Relaxed structures from a DFT study of an adatom of H on free-standing monolayer SnO

They can include metastable forms and reference structures, such as a clean host or a free molecule. Learned potentials proposed many of the starting structures, and made any amorphous part.

A slab (HO50Sn50, net moment 1 μB), relaxed in rev-vdW-DF2:
101
Lattice="19.0771 0 0 0 19.0771 0 0 0 18" pbc="T T F"
Sn 5.789 2.059 6.9
Sn 9.476 2.06 6.9
Sn 5.802 17.046 6.901
Sn 9.463 17.045 6.901
Sn 17.168 1.655 7.128
Sn 1.903 1.855 7.081
Sn 13.359 1.857 7.08
Sn 1.76 5.617 7.131
Sn 13.503 5.621 7.132
Sn 5.646 5.87 7.051
Sn 9.615 5.873 7.051
Sn 1.745 9.545 7.112
Sn 5.579 9.52 7.139
Sn 9.679 9.52 7.139
Sn 13.519 9.545 7.112
Sn 17.172 9.559 7.141
Sn 5.67 13.192 7.055
Sn 9.591 13.19 7.055
Sn 1.805 13.46 7.133
Sn 13.458 13.456 7.133
Sn 1.928 17.207 7.087
Sn 13.334 17.204 7.086
Sn 17.168 17.381 7.143
Sn 17.17 5.557 7.151
Sn 17.17 13.536 7.153
O 5.841 0.021 7.89
O 9.425 0.021 7.888
O 3.956 1.989 8.111
O 11.308 1.992 8.114
O 7.63 5.937 8.124
O 5.789 15.106 8.128
O 9.474 15.104 8.127
O 3.985 17.104 8.128
O 11.278 17.101 8.13
O 7.633 2.046 8.167
O 5.761 3.983 8.157
O 9.502 3.985 8.157
O 3.68 5.697 8.242
O 11.582 5.701 8.241
O 1.733 7.565 8.221
O 13.531 7.568 8.223
O 17.172 7.567 8.232
O 7.628 9.512 8.162
O 1.763 11.522 8.232
O 13.501 11.519 8.235
O 17.172 11.549 8.249
O 7.63 13.124 8.164
O 7.633 17.072 8.182
O 2.18 19.073 8.208
O 13.079 19.073 8.202
O 17.169 3.588 8.282
O 1.827 3.656 8.344
O 13.435 3.66 8.343
O 3.594 9.529 8.313
O 11.667 9.529 8.309
O 3.731 13.368 8.254
O 11.53 13.364 8.252
O 17.169 15.47 8.333
O 15.299 1.61 8.363
O 19.037 1.61 8.362
O 15.343 5.571 8.416
O 18.998 5.568 8.416
O 5.573 7.681 8.382
O 9.685 7.683 8.383
O 15.344 9.558 8.399
O 19 9.557 8.4
O 5.591 11.357 8.372
O 9.668 11.355 8.374
O 15.313 13.516 8.389
O 19.028 13.519 8.389
O 1.879 15.407 8.356
O 13.383 15.402 8.356
O 15.272 17.423 8.358
O 19.064 17.424 8.357
Sn 7.633 0.021 9.2
Sn 4.074 0.01 9.258
Sn 11.19 0.01 9.258
Sn 7.632 3.958 9.333
Sn 7.632 15.135 9.332
Sn 3.853 3.798 9.386
Sn 11.41 3.801 9.386
Sn 7.63 7.684 9.432
Sn 7.629 11.353 9.438
Sn 3.894 15.279 9.389
Sn 11.369 15.275 9.389
Sn 15.321 3.623 9.527
Sn 19.017 3.621 9.527
Sn 3.63 7.604 9.464
Sn 11.632 7.606 9.464
Sn 15.345 7.573 9.495
Sn 18.998 7.572 9.494
Sn 3.655 11.457 9.468
Sn 11.606 11.455 9.468
Sn 15.331 11.53 9.496
Sn 19.012 11.531 9.495
Sn 15.291 15.436 9.536
Sn 19.047 15.438 9.536
Sn 0.335 19.06 9.735
Sn 14.924 19.06 9.736
O 17.166 19.026 10.125
H 17.167 19.005 11.1

A slab (HO50Sn50, charge -1), relaxed in rev-vdW-DF2:
101
Lattice="19.0771 0 0 0 19.0771 0 0 0 18" pbc="T T F"
Sn 16.94 16.943 7.137
Sn 17.151 1.803 7.282
Sn 5.654 1.865 7.336
Sn 13.513 2.029 7.274
Sn 9.681 2.05 7.294
Sn 5.507 5.511 7.342
Sn 1.862 5.653 7.335
Sn 9.474 5.66 7.295
Sn 13.481 5.873 7.271
Sn 17.324 5.851 7.315
Sn 9.333 9.331 7.281
Sn 5.655 9.473 7.294
Sn 13.287 9.472 7.288
Sn 2.045 9.683 7.293
Sn 17.305 9.67 7.304
Sn 13.133 13.133 7.271
Sn 9.472 13.282 7.288
Sn 17.102 13.295 7.28
Sn 2.028 13.516 7.272
Sn 5.874 13.477 7.27
Sn 13.29 17.103 7.283
Sn 1.81 17.151 7.277
Sn 5.856 17.323 7.315
Sn 9.668 17.303 7.305
Sn 1.695 1.693 7.409
O 18.893 16.756 8.001
O 16.759 18.889 8.018
O 13.422 0.062 8.338
O 7.707 1.996 8.349
O 11.494 5.799 8.33
O 1.99 7.707 8.347
O 15.31 9.593 8.338
O 5.797 11.491 8.331
O 15.052 13.132 8.331
O 0.059 13.429 8.335
O 13.129 15.051 8.333
O 9.591 15.306 8.338
O 17.243 3.95 8.405
O 13.527 4.021 8.43
O 7.454 5.543 8.399
O 15.423 5.942 8.438
O 5.537 7.457 8.401
O 11.255 9.347 8.361
O 9.348 11.25 8.364
O 4.022 13.527 8.427
O 5.945 15.419 8.435
O 3.957 17.242 8.406
O 9.735 0.197 8.467
O 3.639 1.722 8.452
O 15.342 2.025 8.54
O 11.645 2.099 8.463
O 1.722 3.637 8.451
O 17.36 7.827 8.505
O 0.195 9.738 8.47
O 2.095 11.649 8.46
O 2.029 15.345 8.539
O 7.828 17.359 8.511
O 5.823 0.099 8.607
O 5.551 3.635 8.622
O 9.609 3.887 8.59
O 3.631 5.552 8.623
O 0.097 5.819 8.609
O 9.354 7.449 8.557
O 13.39 7.702 8.59
O 7.447 9.352 8.552
O 3.879 9.611 8.589
O 13.156 11.242 8.563
O 17.223 11.506 8.587
O 11.241 13.152 8.563
O 7.702 13.384 8.591
O 16.929 15.036 8.557
O 15.025 16.934 8.563
O 11.501 17.222 8.592
O 18.845 1.754 8.696
O 1.759 18.841 8.695
Sn 18.975 15.306 9.534
Sn 15.298 18.974 9.541
Sn 11.615 0.133 9.637
Sn 15.397 3.947 9.624
Sn 11.6 3.957 9.627
Sn 11.382 7.568 9.635
Sn 15.379 7.765 9.642
Sn 11.235 11.232 9.64
Sn 7.566 11.378 9.635
Sn 15.194 11.386 9.628
Sn 0.131 11.621 9.635
Sn 3.953 11.601 9.625
Sn 15.042 15.044 9.626
Sn 11.383 15.191 9.629
Sn 3.95 15.396 9.622
Sn 7.765 15.375 9.643
Sn 7.782 0.155 9.658
Sn 3.602 3.603 9.727
Sn 7.59 3.755 9.663
Sn 19.004 3.792 9.719
Sn 7.436 7.438 9.653
Sn 3.749 7.592 9.663
Sn 0.153 7.781 9.657
Sn 3.797 19.004 9.719
Sn 0.162 0.158 10.118
H 1.372 1.368 10.863

A slab (HO50Sn50, charge -2, net moment 1 μB), relaxed in rev-vdW-DF2:
101
Lattice="19.0771 0 0 0 19.0771 0 0 0 18" pbc="T T F"
Sn 16.99 2.161 7.131
Sn 5.629 13.591 7.103
Sn 13.22 9.514 7.247
Sn 13.422 13.119 7.172
Sn 17.233 13.137 7.217
Sn 9.441 13.464 7.24
Sn 13.494 17.124 7.21
Sn 17.12 17.241 7.202
Sn 1.793 1.828 7.343
Sn 9.659 1.766 7.344
Sn 13.353 2.048 7.281
Sn 5.795 5.544 7.314
Sn 2.083 5.56 7.278
Sn 9.397 5.703 7.29
Sn 17.192 5.838 7.272
Sn 13.145 5.935 7.266
Sn 17.318 9.42 7.26
Sn 2.143 9.52 7.263
Sn 5.689 9.643 7.285
Sn 9.252 9.698 7.257
Sn 1.926 13.477 7.265
Sn 9.717 17.111 7.338
Sn 5.771 1.611 7.363
Sn 1.68 17.294 7.434
Sn 5.685 16.995 7.556
O 16.732 0.172 7.886
O 18.881 2.272 8.107
O 15.274 9.415 8.233
O 13.493 15.048 8.225
O 13.481 0.036 8.293
O 15.119 5.999 8.268
O 5.761 7.558 8.345
O 9.273 7.723 8.316
O 11.156 9.651 8.337
O 5.636 11.654 8.326
O 11.504 13.198 8.261
O 17.138 15.046 8.273
O 9.549 3.721 8.422
O 13.205 4.081 8.394
O 0.155 5.694 8.356
O 2.152 7.52 8.363
O 0.267 9.452 8.393
O 2.09 11.502 8.354
O 15.317 13.057 8.376
O 0.018 13.18 8.41
O 7.462 13.687 8.408
O 1.59 15.345 8.411
O 3.859 1.719 8.477
O 7.774 1.677 8.493
O 15.137 2.21 8.544
O 5.832 3.571 8.457
O 2.027 3.691 8.521
O 3.973 5.54 8.525
O 11.205 5.867 8.506
O 17.283 11.204 8.498
O 13.327 11.258 8.521
O 9.301 11.644 8.458
O 3.806 13.676 8.482
O 9.782 15.219 8.467
O 7.845 17.092 8.48
O 11.727 17.082 8.503
O 15.311 17.054 8.467
O 3.555 17.21 8.537
O 11.572 1.931 8.568
O 17.015 4.137 8.558
O 7.619 5.6 8.596
O 17.311 7.632 8.577
O 13.112 7.783 8.58
O 3.926 9.555 8.603
O 7.458 9.687 8.6
O 9.796 18.97 8.558
O 1.696 0.117 8.744
O 18.74 17.246 8.677
O 5.783 18.94 8.74
O 5.668 15.881 9.404
Sn 15.35 0.109 9.474
Sn 11.657 15.108 9.534
Sn 15.32 15.09 9.495
Sn 19.021 3.805 9.555
Sn 11.395 3.894 9.641
Sn 15.127 4.094 9.616
Sn 3.947 7.543 9.623
Sn 0.23 7.553 9.583
Sn 7.526 7.655 9.63
Sn 15.214 7.704 9.582
Sn 11.158 7.78 9.604
Sn 15.305 11.246 9.578
Sn 0.161 11.352 9.584
Sn 11.324 11.47 9.563
Sn 3.868 11.639 9.613
Sn 7.438 11.706 9.618
Sn 18.9 15.179 9.623
Sn 11.695 19.02 9.649
Sn 3.905 3.611 9.66
Sn 7.677 3.627 9.657
Sn 7.765 18.931 9.733
Sn 7.689 15.347 9.831
Sn 3.764 19.032 9.788
Sn 3.626 15.412 9.861
Sn 0.079 18.811 10.125
H 1.232 17.564 10.897
